Relaxed structures from a DFT study of the etch step (*O)2Si(CH3)2 + HF(g) + H2O(g) → (*O)SiF(CH3)2 + *OH + H2O(g) (HF breaking the Si-O back bond, with H2O as the proton's relay) on amorphous SiO2 with 4.1 Si-CH3 per nm²

They can include metastable forms, forms that only their symmetry keeps from distorting, and reference structures, such as a clean host or a free molecule. Many lattices were held, and may come from another functional. Learned potentials proposed many of the starting structures, and made any amorphous part.

A slab (6 C, 1 F, 27 H, 55 O and 29 Si atoms), relaxed in r2SCAN+rVV10 with the first 34 atoms held:
118
Lattice="12.0481 0 0 -0.1842 12.0409 0 0 0 27.5" pbc="T T F"
H 6.495 8.504 6
H 1.397 2.37 6.221
H 5.891 4.253 6.189
H 11.44 11.547 6.235
O 0.269 11.591 6.618
O 0.771 2.226 6.933
O 8.161 3.645 7.092
H 10.633 4.226 7.212
Si 6.606 3.958 7.436
Si 6.571 8.685 7.449
Si 0.771 0.764 7.654
O 7.192 10.182 7.743
H 2.94 4.14 7.884
Si 9.444 3.98 8.027
O 5.941 2.668 8.148
O 7.549 7.546 8.092
O 5.076 8.57 8.086
O 2.237 0.405 8.21
O 6.488 5.182 8.481
O 9.145 0.083 8.704
O 11.695 0.874 8.784
O 9.067 5.368 8.81
O 3.884 10.753 8.875
O 9.703 2.679 8.951
Si 7.654 6.183 8.968
Si 7.948 10.878 9
Si 3.326 0.06 9.347
Si 10.2 1.178 9.301
Si 4.285 9.267 9.312
O 8.806 9.659 9.647
O 2.968 8.441 9.835
O 6.863 11.426 10.101
O 5.329 9.28 10.562
O 2.308 11.819 10.685
Si 2.997 4.304 9.334
O 2.989 5.899 9.474
O 4.47 1.164 9.659
Si 5.356 2.519 9.667
O 4.366 3.746 9.987
O 1.779 3.626 10.169
O 7.332 6.459 10.527
Si 2.852 7.029 10.591
O 6.515 2.627 10.812
O 10.329 1.082 10.902
Si 9.224 9.493 11.205
O 1.421 6.816 11.33
O 10.701 10.06 11.441
O 11.709 3.263 11.582
O 4.15 7.025 11.579
Si 1.28 3.335 11.687
O 9.05 7.981 11.716
Si 7.103 11.459 11.711
O 9.018 3.143 11.82
Si 10.438 2.329 11.935
Si 4.985 8.394 11.915
Si 7.57 2.413 12.027
Si 7.713 7.09 11.961
Si 2.027 0.318 12.133
O 7.917 0.843 12.069
O 8.2 10.358 12.097
O 1.981 1.954 12.217
O 0.337 11.866 12.362
O 6.429 7.956 12.516
O 1.65 4.595 12.679
O 5.878 11.221 12.739
Si 1.161 6.156 12.795
Si 11.454 10.62 12.756
O 3.973 9.24 12.852
O 8.091 5.988 13.058
O 0.329 9.368 13.198
O 2.794 11.655 13.246
O 10.73 1.771 13.411
O 11.702 6.208 13.415
O 7.049 2.74 13.535
O 1.939 7.198 13.794
Si 3.381 10.298 13.934
O 10.408 11.198 13.873
H 10.409 4.309 14.178
H 8.945 3.42 14.317
Si 1.154 8.549 14.325
Si 5.984 11.209 14.399
Si 10.306 0.66 14.514
Si 8.564 5.817 14.618
H 8.311 10.353 14.688
O 8.738 0.968 14.84
C 9.489 4.234 14.763
H 7.082 9.092 14.792
O 6.188 0.692 14.914
Si 7.336 1.825 14.896
O 2.266 9.572 14.866
O 4.566 10.656 14.946
Si 11.34 6.62 14.991
O 9.732 6.944 15.016
C 7.315 10.126 15.06
H 6.265 5.437 15.325
O 0.044 8.032 15.379
H 6.716 7.118 15.57
C 7.073 6.089 15.672
H 0.328 0.733 15.816
H 9.747 3.994 15.794
H 0.04 4.375 15.759
C 11.309 0.83 16.04
C -0.058 5.373 16.188
H 7.309 10.219 16.152
H 11.146 1.8 16.517
C 7.121 2.759 16.461
H 6.122 3.205 16.478
H 0.935 5.706 16.506
H 9.305 7.961 16.553
H 7.848 3.535 16.686
H 7.261 5.881 16.726
H 11.052 0.05 16.762
H 11.358 5.305 17.078
H 7.154 2.023 17.271
O 9.179 8.047 17.517
H 8.321 8.47 17.632
H 9.208 6.544 17.962
F 9.244 5.589 18.101

A slab (6 C, 1 F, 27 H, 55 O and 29 Si atoms), relaxed in r2SCAN+rVV10 with the first 34 atoms held:
118
Lattice="12.0481 0 0 -0.1842 12.0409 0 0 0 27.5" pbc="T T F"
H 6.495 8.504 6
H 1.397 2.37 6.221
H 5.891 4.253 6.189
H 11.44 11.547 6.235
O 0.269 11.591 6.618
O 0.771 2.226 6.933
O 8.161 3.645 7.092
H 10.633 4.226 7.212
Si 6.606 3.958 7.436
Si 6.571 8.685 7.449
Si 0.771 0.764 7.654
O 7.192 10.182 7.743
H 2.94 4.14 7.884
Si 9.444 3.98 8.027
O 5.941 2.668 8.148
O 7.549 7.546 8.092
O 5.076 8.57 8.086
O 2.237 0.405 8.21
O 6.488 5.182 8.481
O 9.145 0.083 8.704
O 11.695 0.874 8.784
O 9.067 5.368 8.81
O 3.884 10.753 8.875
O 9.703 2.679 8.951
Si 7.654 6.183 8.968
Si 7.948 10.878 9
Si 3.326 0.06 9.347
Si 10.2 1.178 9.301
Si 4.285 9.267 9.312
O 8.806 9.659 9.647
O 2.968 8.441 9.835
O 6.863 11.426 10.101
O 5.329 9.28 10.562
O 2.308 11.819 10.685
Si 3 4.304 9.332
O 3.001 5.899 9.467
O 4.467 1.163 9.658
Si 5.352 2.517 9.66
O 4.364 3.742 9.989
O 1.779 3.631 10.166
O 7.365 6.442 10.54
Si 2.864 7.027 10.585
O 6.516 2.615 10.794
O 10.335 1.082 10.902
Si 9.219 9.488 11.204
O 1.424 6.809 11.311
O 10.688 10.085 11.437
O 11.709 3.265 11.575
O 4.157 7.022 11.578
Si 1.279 3.332 11.68
O 9.076 7.978 11.704
Si 7.104 11.456 11.71
O 9.011 3.141 11.792
Si 10.433 2.338 11.927
Si 5.011 8.382 11.914
Si 7.569 2.406 12.004
Si 7.757 7.058 11.994
Si 2.023 0.318 12.13
O 7.927 0.838 12.063
O 8.189 10.345 12.102
O 1.984 1.955 12.215
O 0.329 11.881 12.369
O 6.456 7.955 12.502
O 1.645 4.592 12.677
O 5.874 11.237 12.74
Si 1.156 6.15 12.77
Si 11.436 10.64 12.752
O 3.998 9.227 12.863
O 8.163 6.025 13.125
O 0.307 9.383 13.199
O 2.785 11.641 13.238
O 10.715 1.795 13.412
O 11.684 6.199 13.375
O 7.022 2.738 13.498
O 1.918 7.195 13.775
Si 3.38 10.288 13.924
O 10.388 11.219 13.871
H 8.855 3.552 14.109
H 10.263 4.488 14.086
Si 1.143 8.549 14.304
H 5.937 5.334 14.374
Si 5.955 11.245 14.396
Si 10.282 0.683 14.507
C 9.385 4.279 14.702
H 8.272 10.362 14.726
O 8.715 0.992 14.838
Si 8.32 5.793 14.831
O 9.681 7.12 14.847
O 6.165 0.724 14.912
Si 7.316 1.858 14.875
Si 11.295 6.634 14.916
H 6.153 6.975 14.931
O 2.263 9.557 14.855
O 4.545 10.679 14.947
H 7.01 9.131 14.952
C 6.469 5.941 15.113
C 7.273 10.18 15.118
O 0.031 8.012 15.351
H 9.697 3.839 15.645
H 9.512 7.781 15.632
H 0.298 0.737 15.823
H 11.931 4.398 15.78
C 11.279 0.84 16.04
H 6.158 5.668 16.121
C 11.766 5.392 16.195
H 7.245 10.396 16.195
C 7.076 2.808 16.426
H 6.048 3.182 16.438
H 11.119 1.808 16.522
H 7.744 3.643 16.62
F 8.541 5.962 16.581
H 0.646 5.737 16.658
H 11.013 0.058 16.757
H 8.509 9.097 16.798
O 9.196 8.435 16.944
H 11.003 5.318 16.974
H 8.741 7.619 17.235
H 7.168 2.094 17.251

A slab (6 C, 1 F, 27 H, 55 O and 29 Si atoms), relaxed in r2SCAN+rVV10 with the first 34 atoms held:
118
Lattice="12.0481 0 0 -0.1842 12.0409 0 0 0 27.5" pbc="T T F"
H 6.495 8.504 6
H 1.397 2.37 6.221
H 5.891 4.253 6.189
H 11.44 11.547 6.235
O 0.269 11.591 6.618
O 0.771 2.226 6.933
O 8.161 3.645 7.092
H 10.633 4.226 7.212
Si 6.606 3.958 7.436
Si 6.571 8.685 7.449
Si 0.771 0.764 7.654
O 7.192 10.182 7.743
H 2.94 4.14 7.884
Si 9.444 3.98 8.027
O 5.941 2.668 8.148
O 7.549 7.546 8.092
O 5.076 8.57 8.086
O 2.237 0.405 8.21
O 6.488 5.182 8.481
O 9.145 0.083 8.704
O 11.695 0.874 8.784
O 9.067 5.368 8.81
O 3.884 10.753 8.875
O 9.703 2.679 8.951
Si 7.654 6.183 8.968
Si 7.948 10.878 9
Si 3.326 0.06 9.347
Si 10.2 1.178 9.301
Si 4.285 9.267 9.312
O 8.806 9.659 9.647
O 2.968 8.441 9.835
O 6.863 11.426 10.101
O 5.329 9.28 10.562
O 2.308 11.819 10.685
Si 3.015 4.296 9.331
O 3.02 5.892 9.459
O 4.475 1.165 9.663
Si 5.371 2.517 9.683
O 4.383 3.748 9.992
O 1.803 3.601 10.161
O 7.279 6.454 10.516
Si 2.851 7.021 10.571
O 10.309 1.065 10.905
O 6.496 2.632 10.878
Si 9.191 9.427 11.217
O 1.405 6.791 11.267
O 11.701 3.251 11.522
O 10.697 9.901 11.492
O 4.131 7.036 11.583
Si 1.267 3.313 11.665
O 8.953 7.921 11.74
Si 7.102 11.453 11.705
O 9.026 3.154 11.764
Si 10.433 2.336 11.911
Si 4.931 8.431 11.913
Si 7.587 7.078 11.973
Si 1.975 0.281 12.126
O 7.87 0.846 12.132
Si 7.597 2.433 12.069
O 8.218 10.371 12.089
O 1.917 1.917 12.222
O 0.297 11.773 12.302
O 6.374 8.043 12.509
O 1.624 4.575 12.653
Si 1.137 6.14 12.733
O 5.839 11.158 12.667
O 3.892 9.262 12.827
Si 11.44 10.531 12.778
O 7.659 5.936 13.108
O 11.663 6.237 13.289
O 0.301 9.318 13.335
O 2.697 11.63 13.285
O 10.703 1.812 13.406
O 7.269 2.818 13.634
H 5.163 4.114 13.659
H 4.516 5.759 13.728
O 1.966 7.146 13.721
O 10.406 11.188 13.861
Si 3.328 10.284 13.952
C 5.15 5.032 14.246
Si 5.943 11.228 14.318
Si 1.188 8.44 14.376
Si 10.361 0.652 14.491
Si 6.822 5.766 14.514
O 6.175 0.747 14.7
O 9.736 7.383 14.659
H 8.282 10.45 14.652
Si 11.167 6.652 14.817
O 8.808 0.917 14.898
Si 7.409 1.764 14.912
H 7.075 9.182 14.871
O 2.29 9.485 14.916
O 4.537 10.698 14.915
C 7.293 10.234 15.046
F 6.47 7.227 15.15
H 4.673 4.817 15.209
H 10.77 4.296 15.385
O 0.175 7.775 15.444
H 8.516 4.258 15.519
H 9.368 7.76 15.487
H 0.462 0.719 15.652
C 7.924 5.114 15.829
C 11.276 5.138 15.864
C 11.463 0.834 15.951
H 0.284 4.871 15.976
H 8.616 5.904 16.108
H 7.276 10.43 16.125
H 11.352 1.816 16.418
C 7.165 2.33 16.649
H 7.65 7.968 16.649
H 11.25 0.07 16.703
H 7.353 4.857 16.72
H 6.291 2.97 16.775
H 10.856 5.279 16.862
O 8.538 8.084 17.019
H 8.027 2.795 17.123
H 6.955 1.392 17.176
H 8.607 9.029 17.19

A slab (6 C, 1 F, 27 H, 55 O and 29 Si atoms), relaxed in r2SCAN+rVV10 with the first 34 atoms held:
118
Lattice="12.0481 0 0 -0.1842 12.0409 0 0 0 27.5" pbc="T T F"
H 6.495 8.504 6
H 1.397 2.37 6.221
H 5.891 4.253 6.189
H 11.44 11.547 6.235
O 0.269 11.591 6.618
O 0.771 2.226 6.933
O 8.161 3.645 7.092
H 10.633 4.226 7.212
Si 6.606 3.958 7.436
Si 6.571 8.685 7.449
Si 0.771 0.764 7.654
O 7.192 10.182 7.743
H 2.94 4.14 7.884
Si 9.444 3.98 8.027
O 5.941 2.668 8.148
O 7.549 7.546 8.092
O 5.076 8.57 8.086
O 2.237 0.405 8.21
O 6.488 5.182 8.481
O 9.145 0.083 8.704
O 11.695 0.874 8.784
O 9.067 5.368 8.81
O 3.884 10.753 8.875
O 9.703 2.679 8.951
Si 7.654 6.183 8.968
Si 7.948 10.878 9
Si 3.326 0.06 9.347
Si 10.2 1.178 9.301
Si 4.285 9.267 9.312
O 8.806 9.659 9.647
O 2.968 8.441 9.835
O 6.863 11.426 10.101
O 5.329 9.28 10.562
O 2.308 11.819 10.685
Si 2.99 4.296 9.337
O 3 5.89 9.503
O 4.473 1.161 9.653
Si 5.366 2.505 9.666
O 4.368 3.736 9.999
O 1.777 3.613 10.163
O 7.323 6.447 10.528
Si 2.824 7.039 10.595
O 6.495 2.628 10.84
O 10.337 1.085 10.899
Si 9.224 9.484 11.204
O 1.399 6.823 11.331
O 10.703 10.049 11.44
O 11.706 3.271 11.582
O 4.129 7.046 11.593
Si 1.275 3.335 11.688
O 9.042 7.97 11.701
Si 7.107 11.452 11.714
O 9.016 3.141 11.815
Si 10.438 2.33 11.936
H 4.983 4.177 11.943
Si 4.988 8.421 11.925
O 7.932 0.836 12.049
Si 7.577 2.402 12.047
Si 7.713 7.074 11.969
Si 2.028 0.318 12.137
O 8.2 10.347 12.094
O 1.979 1.955 12.209
H 4.711 5.588 12.45
O 0.341 11.855 12.357
O 6.416 7.938 12.513
O 1.663 4.605 12.656
O 5.102 4.739 12.721
O 5.886 11.217 12.745
Si 1.159 6.158 12.807
O 3.964 9.258 12.845
Si 11.458 10.609 12.754
O 8.103 5.994 13.074
O 0.334 9.357 13.193
O 2.801 11.668 13.249
O 10.735 1.766 13.405
O 11.717 6.198 13.446
O 7.067 2.702 13.554
O 1.958 7.207 13.78
Si 3.384 10.313 13.943
O 10.415 11.192 13.867
H 4.624 4.184 14.093
H 10.407 4.306 14.168
H 8.93 3.429 14.303
Si 1.164 8.548 14.326
Si 6.006 11.182 14.414
Si 10.324 0.652 14.514
Si 8.575 5.827 14.639
H 7.121 9.058 14.709
H 8.328 10.337 14.701
C 9.489 4.229 14.755
O 6.217 0.657 14.94
O 8.764 0.955 14.856
Si 7.351 1.801 14.925
O 2.267 9.583 14.864
O 4.576 10.643 14.948
F 4.37 3.901 14.979
Si 11.334 6.632 15.02
O 9.742 6.937 15.029
C 7.328 10.078 15.04
O 0.07 8.031 15.39
H 6.302 5.384 15.453
H 6.718 7.095 15.587
C 7.104 6.079 15.716
H 0.38 0.728 15.761
H 9.758 3.954 15.775
H -0.046 4.367 15.842
C 11.368 0.825 16.014
H 7.308 10.09 16.135
C -0.051 5.389 16.22
H 11.221 1.798 16.489
C 7.136 2.737 16.485
H 6.143 3.194 16.469
H 0.983 5.665 16.45
H 11.129 0.05 16.746
H 7.875 3.504 16.698
H 7.339 5.949 16.775
H 11.44 5.406 17.161
H 7.155 2.004 17.299

A slab (6 C, 1 F, 27 H, 55 O and 29 Si atoms), relaxed in r2SCAN+rVV10 with the first 34 atoms held:
118
Lattice="12.0481 0 0 -0.1842 12.0409 0 0 0 27.5" pbc="T T F"
H 6.495 8.504 6
H 1.397 2.37 6.221
H 5.891 4.253 6.189
H 11.44 11.547 6.235
O 0.269 11.591 6.618
O 0.771 2.226 6.933
O 8.161 3.645 7.092
H 10.633 4.226 7.212
Si 6.606 3.958 7.436
Si 6.571 8.685 7.449
Si 0.771 0.764 7.654
O 7.192 10.182 7.743
H 2.94 4.14 7.884
Si 9.444 3.98 8.027
O 5.941 2.668 8.148
O 7.549 7.546 8.092
O 5.076 8.57 8.086
O 2.237 0.405 8.21
O 6.488 5.182 8.481
O 9.145 0.083 8.704
O 11.695 0.874 8.784
O 9.067 5.368 8.81
O 3.884 10.753 8.875
O 9.703 2.679 8.951
Si 7.654 6.183 8.968
Si 7.948 10.878 9
Si 3.326 0.06 9.347
Si 10.2 1.178 9.301
Si 4.285 9.267 9.312
O 8.806 9.659 9.647
O 2.968 8.441 9.835
O 6.863 11.426 10.101
O 5.329 9.28 10.562
O 2.308 11.819 10.685
Si 2.997 4.302 9.334
O 2.99 5.897 9.474
O 4.47 1.164 9.659
Si 5.358 2.518 9.667
O 4.366 3.744 9.988
O 1.778 3.624 10.167
O 7.327 6.458 10.527
Si 2.856 7.028 10.589
O 6.518 2.624 10.812
O 10.336 1.085 10.902
Si 9.218 9.484 11.206
O 1.429 6.817 11.334
O 10.696 10.052 11.441
O 11.713 3.268 11.593
O 4.153 7.025 11.579
Si 1.285 3.335 11.687
O 9.041 7.973 11.72
Si 7.103 11.456 11.711
O 9.02 3.14 11.827
Si 10.442 2.329 11.94
Si 4.981 8.397 11.915
Si 7.572 2.408 12.028
Si 7.699 7.086 11.966
Si 2.028 0.318 12.132
O 7.925 0.839 12.064
O 8.198 10.353 12.098
O 1.981 1.952 12.216
O 0.339 11.859 12.361
O 6.424 7.969 12.516
O 1.672 4.592 12.677
Si 11.455 10.614 12.749
O 5.878 11.222 12.74
Si 1.181 6.15 12.798
O 3.962 9.245 12.843
O 8.039 5.984 13.075
O 0.333 9.358 13.185
O 2.797 11.663 13.248
O 10.738 1.764 13.414
O 11.728 6.2 13.418
O 7.046 2.724 13.534
O 1.955 7.197 13.799
Si 3.383 10.304 13.93
O 10.416 11.187 13.878
H 10.383 4.32 14.176
H 8.89 3.477 14.306
Si 1.169 8.548 14.309
Si 5.987 11.2 14.401
Si 10.314 0.654 14.519
Si 8.56 5.867 14.63
H 7.123 9.087 14.72
H 8.306 10.398 14.668
O 8.746 0.963 14.838
C 9.464 4.264 14.765
O 6.197 0.677 14.925
Si 7.341 1.814 14.896
O 9.738 6.994 14.924
O 2.264 9.581 14.861
O 4.569 10.647 14.944
Si 11.318 6.629 14.976
C 7.323 10.112 15.041
O 0.05 8.044 15.372
H 6.331 5.454 15.576
H 6.733 7.169 15.607
H 0.327 0.683 15.839
H 9.723 3.986 15.786
H -0.062 4.387 15.844
C 7.139 6.165 15.764
C 11.309 0.807 16.05
H 7.302 10.152 16.135
C 11.941 5.41 16.214
H 9.376 9.38 16.162
H 10.857 9.101 16.382
H 11.166 1.782 16.523
C 7.119 2.751 16.459
H 6.093 3.129 16.499
H 0.905 5.714 16.498
H 7.795 3.58 16.641
H 11.019 0.034 16.769
H 7.45 6.094 16.81
O 10.044 9.341 16.86
H 11.325 5.441 17.117
H 7.228 2.034 17.278
H 9.739 7.972 17.61
F 9.609 7.093 17.982

A slab (6 C, 1 F, 27 H, 55 O and 29 Si atoms), relaxed in r2SCAN+rVV10 with the first 34 atoms held:
118
Lattice="12.0481 0 0 -0.1842 12.0409 0 0 0 27.5" pbc="T T F"
H 6.495 8.504 6
H 1.397 2.37 6.221
H 5.891 4.253 6.189
H 11.44 11.547 6.235
O 0.269 11.591 6.618
O 0.771 2.226 6.933
O 8.161 3.645 7.092
H 10.633 4.226 7.212
Si 6.606 3.958 7.436
Si 6.571 8.685 7.449
Si 0.771 0.764 7.654
O 7.192 10.182 7.743
H 2.94 4.14 7.884
Si 9.444 3.98 8.027
O 5.941 2.668 8.148
O 7.549 7.546 8.092
O 5.076 8.57 8.086
O 2.237 0.405 8.21
O 6.488 5.182 8.481
O 9.145 0.083 8.704
O 11.695 0.874 8.784
O 9.067 5.368 8.81
O 3.884 10.753 8.875
O 9.703 2.679 8.951
Si 7.654 6.183 8.968
Si 7.948 10.878 9
Si 3.326 0.06 9.347
Si 10.2 1.178 9.301
Si 4.285 9.267 9.312
O 8.806 9.659 9.647
O 2.968 8.441 9.835
O 6.863 11.426 10.101
O 5.329 9.28 10.562
O 2.308 11.819 10.685
Si 2.993 4.296 9.333
O 2.979 5.892 9.48
O 4.468 1.166 9.657
Si 5.358 2.519 9.669
O 4.366 3.747 9.99
O 1.775 3.613 10.161
O 7.337 6.447 10.535
Si 2.842 7.03 10.584
O 6.512 2.627 10.817
O 10.331 1.082 10.901
Si 9.225 9.483 11.204
O 1.41 6.834 11.325
O 10.706 10.044 11.437
O 11.704 3.269 11.58
O 4.147 7.021 11.575
Si 1.275 3.328 11.681
O 9.048 7.969 11.717
Si 7.103 11.448 11.713
O 9.013 3.136 11.822
Si 10.436 2.327 11.937
Si 4.984 8.403 11.914
Si 7.567 2.402 12.035
Si 7.709 7.085 11.974
Si 2.03 0.316 12.135
O 7.915 0.834 12.066
O 8.206 10.352 12.093
O 1.976 1.952 12.214
O 0.342 11.854 12.357
O 6.422 7.96 12.505
O 1.656 4.604 12.655
O 5.881 11.194 12.738
Si 1.143 6.153 12.779
O 3.952 9.23 12.842
Si 11.455 10.612 12.751
O 8.035 6.004 13.108
O 0.334 9.357 13.192
O 2.8 11.655 13.247
H 4.618 5.71 13.345
O 10.742 1.767 13.407
O 11.707 6.22 13.418
O 7.043 2.725 13.539
O 1.95 7.192 13.783
Si 3.39 10.302 13.933
O 10.413 11.194 13.864
H 10.391 4.312 14.147
H 3.61 6.485 14.194
H 8.902 3.458 14.287
O 4.399 5.919 14.261
Si 1.159 8.554 14.325
Si 6.007 11.175 14.404
Si 10.315 0.654 14.51
C 9.48 4.243 14.744
Si 8.572 5.847 14.658
H 7.117 9.058 14.727
H 8.331 10.331 14.693
O 8.752 0.968 14.834
O 6.206 0.659 14.909
Si 7.336 1.807 14.903
O 2.278 9.566 14.863
O 4.58 10.63 14.941
Si 11.33 6.638 14.997
O 9.746 6.964 14.996
C 7.332 10.082 15.043
H 4.14 4.672 15.17
O 0.074 8.028 15.388
H 6.394 5.386 15.736
H 6.76 7.104 15.716
H 0.352 0.713 15.797
F 4.008 3.936 15.774
H 9.752 3.95 15.758
H -0.043 4.365 15.791
C 7.199 6.112 15.853
C 11.335 0.817 16.027
H 7.318 10.109 16.137
C -0.056 5.382 16.182
H 0.973 5.657 16.43
H 11.185 1.79 16.502
C 7.12 2.726 16.472
H 6.105 3.134 16.498
H 7.828 3.526 16.669
H 11.074 0.043 16.753
H 7.576 6.051 16.878
H 11.426 5.381 17.119
H 7.2 1.99 17.278

A slab (6 C, 1 F, 25 H, 54 O and 29 Si atoms), relaxed in r2SCAN+rVV10 with the first 34 atoms held:
115
Lattice="12.0481 0 0 -0.1842 12.0409 0 0 0 27.5" pbc="T T F"
H 6.495 8.504 6
H 1.397 2.37 6.221
H 5.891 4.253 6.189
H 11.44 11.547 6.235
O 0.269 11.591 6.618
O 0.771 2.226 6.933
O 8.161 3.645 7.092
H 10.633 4.226 7.212
Si 6.606 3.958 7.436
Si 6.571 8.685 7.449
Si 0.771 0.764 7.654
O 7.192 10.182 7.743
H 2.94 4.14 7.884
Si 9.444 3.98 8.027
O 5.941 2.668 8.148
O 7.549 7.546 8.092
O 5.076 8.57 8.086
O 2.237 0.405 8.21
O 6.488 5.182 8.481
O 9.145 0.083 8.704
O 11.695 0.874 8.784
O 9.067 5.368 8.81
O 3.884 10.753 8.875
O 9.703 2.679 8.951
Si 7.654 6.183 8.968
Si 7.948 10.878 9
Si 3.326 0.06 9.347
Si 10.2 1.178 9.301
Si 4.285 9.267 9.312
O 8.806 9.659 9.647
O 2.968 8.441 9.835
O 6.863 11.426 10.101
O 5.329 9.28 10.562
O 2.308 11.819 10.685
Si 3.021 4.298 9.329
O 3.017 5.893 9.47
O 4.472 1.164 9.661
Si 5.366 2.514 9.666
O 4.388 3.748 9.992
O 1.811 3.592 10.148
O 7.28 6.491 10.494
Si 2.839 7.025 10.577
O 6.541 2.621 10.795
O 10.347 1.106 10.904
Si 9.166 9.456 11.226
O 1.38 6.793 11.26
O 11.722 3.301 11.525
O 10.649 9.986 11.515
O 4.109 7.044 11.599
Si 1.291 3.323 11.66
O 8.985 7.942 11.746
Si 7.099 11.501 11.714
O 9.05 3.208 11.787
Si 10.463 2.372 11.912
Si 4.974 8.396 11.924
O 7.987 0.869 12.034
Si 7.613 2.435 11.998
Si 7.647 7.04 11.964
Si 1.981 0.287 12.125
O 8.132 10.336 12.101
O 1.927 1.922 12.217
O 0.299 11.796 12.323
O 6.395 7.92 12.542
O 1.675 4.587 12.636
Si 1.138 6.133 12.728
O 5.857 11.394 12.747
H 8.608 5.223 12.826
Si 11.404 10.591 12.806
O 4.026 9.279 12.889
O 7.89 5.841 13.006
O 2.71 11.617 13.258
O 10.751 1.867 13.41
O 11.677 6.151 13.353
O 0.217 9.35 13.382
O 7.138 2.808 13.498
O 1.932 7.183 13.698
O 10.374 11.267 13.879
Si 3.364 10.302 13.961
Si 1.149 8.464 14.372
Si 5.943 11.37 14.414
Si 10.339 0.737 14.506
H 7.094 9.255 14.576
O 8.784 1.048 14.843
H 8.259 10.554 14.785
Si 7.413 1.945 14.88
O 2.289 9.49 14.879
O 4.513 10.817 14.949
O 6.225 0.844 14.974
Si 11.409 6.377 14.982
C 7.247 10.238 15.027
O 9.827 6.588 15.223
H 6.955 5.831 15.369
O 0.152 7.763 15.444
H 11.591 4.007 15.5
H 6.672 7.543 15.658
H 0.392 0.817 15.767
H 1.091 4.816 15.769
C 0.009 4.917 15.892
C 11.376 0.893 16.013
C 7.091 6.635 16.095
H 7.146 10.145 16.112
C 7.415 3.065 16.322
H 8.253 3.765 16.285
H 6.492 3.647 16.37
H 11.212 1.848 16.518
Si 8.868 6.828 16.534
H 11.142 0.094 16.722
H 9.347 9.236 16.67
H 11.834 4.981 16.96
H 6.516 6.403 16.996
H 7.506 2.491 17.248
C 9.341 8.402 17.376
F 9.236 5.637 17.556
H 10.347 8.314 17.797
H 8.651 8.646 18.19

A slab (6 C, 1 F, 25 H, 54 O and 29 Si atoms), relaxed in r2SCAN+rVV10 with the first 34 atoms held:
115
Lattice="12.0481 0 0 -0.1842 12.0409 0 0 0 27.5" pbc="T T F"
H 6.495 8.504 6
H 1.397 2.37 6.221
H 5.891 4.253 6.189
H 11.44 11.547 6.235
O 0.269 11.591 6.618
O 0.771 2.226 6.933
O 8.161 3.645 7.092
H 10.633 4.226 7.212
Si 6.606 3.958 7.436
Si 6.571 8.685 7.449
Si 0.771 0.764 7.654
O 7.192 10.182 7.743
H 2.94 4.14 7.884
Si 9.444 3.98 8.027
O 5.941 2.668 8.148
O 7.549 7.546 8.092
O 5.076 8.57 8.086
O 2.237 0.405 8.21
O 6.488 5.182 8.481
O 9.145 0.083 8.704
O 11.695 0.874 8.784
O 9.067 5.368 8.81
O 3.884 10.753 8.875
O 9.703 2.679 8.951
Si 7.654 6.183 8.968
Si 7.948 10.878 9
Si 3.326 0.06 9.347
Si 10.2 1.178 9.301
Si 4.285 9.267 9.312
O 8.806 9.659 9.647
O 2.968 8.441 9.835
O 6.863 11.426 10.101
O 5.329 9.28 10.562
O 2.308 11.819 10.685
Si 3.025 4.295 9.327
O 3.02 5.891 9.463
O 4.471 1.165 9.663
Si 5.369 2.514 9.669
O 4.39 3.748 9.992
O 1.815 3.586 10.144
O 7.286 6.48 10.505
Si 2.848 7.022 10.57
O 6.538 2.626 10.801
O 10.351 1.088 10.903
Si 9.172 9.474 11.224
O 1.388 6.792 11.251
O 11.732 3.279 11.524
O 10.655 10.01 11.501
O 4.116 7.038 11.593
Si 1.298 3.311 11.654
Si 7.094 11.504 11.714
O 9.057 3.183 11.759
O 9.002 7.962 11.751
Si 10.461 2.363 11.906
Si 4.978 8.393 11.92
Si 7.62 2.45 12
Si 7.672 7.047 11.962
Si 1.989 0.285 12.128
O 7.965 0.872 12.051
O 8.139 10.35 12.102
O 1.947 1.92 12.221
O 0.305 11.807 12.337
O 6.405 7.931 12.526
O 1.684 4.579 12.629
Si 1.143 6.121 12.709
O 5.847 11.368 12.741
Si 11.404 10.6 12.8
O 4.018 9.259 12.892
O 7.981 5.85 12.984
O 11.674 6.129 13.318
O 2.714 11.605 13.259
O 10.747 1.86 13.409
O 0.21 9.346 13.363
O 7.144 2.815 13.506
H 8.712 5.971 13.608
O 1.917 7.169 13.7
O 10.375 11.26 13.883
Si 3.358 10.286 13.96
Si 1.132 8.456 14.356
Si 5.935 11.354 14.405
Si 10.335 0.734 14.505
H 7.093 9.248 14.562
H 8.253 10.551 14.776
O 8.782 1.041 14.854
Si 7.407 1.934 14.873
Si 11.399 6.356 14.935
O 2.273 9.477 14.875
O 6.219 0.831 14.957
C 7.244 10.227 15.02
O 4.509 10.796 14.95
O 9.787 6.54 15.122
H 6.71 7.455 15.416
O 0.107 7.753 15.411
H 11.569 3.997 15.499
H 6.917 5.713 15.483
H 0.392 0.815 15.762
H 1.063 4.817 15.773
C -0.021 4.914 15.882
C 11.377 0.886 16.012
C 7.084 6.639 16.036
H 7.144 10.129 16.105
C 7.385 3.024 16.343
H 8.208 3.742 16.331
H 6.447 3.579 16.409
H 11.21 1.836 16.524
Si 8.861 6.836 16.464
H 9.416 9.23 16.51
H 11.148 0.08 16.716
H 11.792 4.997 16.946
H 6.485 6.61 16.952
H 7.486 2.421 17.249
C 9.38 8.423 17.245
F 9.242 5.668 17.502
H 10.38 8.317 17.675
H 8.694 8.716 18.046
